Relaxed point defects in Zr (P63/mmc)

Each is one defect in a periodic cell, named by the atoms that it adds and removes. Nearby atoms may have rearranged, and its site needn't be the most stable one. Unless it was free, the lattice is the bulk crystal's, which may come from another functional.

Cu in place of one Zr atom (CuZr47), relaxed in r2SCAN:
48
Lattice="0 0 10.3051 9.7365 5.6214 0 -9.7365 5.6214 0" pbc="T T T"
Zr -3.184 1.92 1.288
Cu 0 1.874 1.288
Zr 3.184 1.92 1.288
Zr -1.631 4.608 1.288
Zr 1.631 4.608 1.288
Zr -4.888 4.696 1.288
Zr 4.888 4.696 1.288
Zr -3.246 7.495 1.288
Zr 0 7.472 1.288
Zr 3.246 7.495 1.288
Zr -1.552 10.337 1.288
Zr 1.552 10.337 1.288
Zr -1.573 0.966 3.814
Zr 1.573 0.966 3.814
Zr 0 3.69 3.814
Zr -3.265 3.759 3.879
Zr 3.265 3.759 3.879
Zr -1.624 6.522 3.858
Zr 1.624 6.522 3.858
Zr -4.899 6.578 3.858
Zr 4.899 6.578 3.858
Zr 0 9.346 3.879
Zr -3.213 9.386 3.858
Zr 3.213 9.386 3.858
Zr -3.212 1.858 6.441
Zr 0 1.874 6.441
Zr 3.212 1.858 6.441
Zr -8.117 4.721 6.441
Zr -4.869 4.685 6.441
Zr -1.593 4.664 6.441
Zr 1.593 4.664 6.441
Zr 4.869 4.685 6.441
Zr 8.117 4.721 6.441
Zr -3.246 7.495 6.441
Zr 0 7.495 6.441
Zr 3.246 7.495 6.441
Zr -3.265 3.759 9.003
Zr 3.265 3.759 9.003
Zr -1.624 6.522 9.023
Zr 1.624 6.522 9.023
Zr -4.899 6.578 9.023
Zr 4.899 6.578 9.023
Zr 0 9.346 9.003
Zr -3.213 9.386 9.023
Zr 3.213 9.386 9.023
Zr -1.573 0.966 9.067
Zr 1.573 0.966 9.067
Zr 0 3.69 9.067
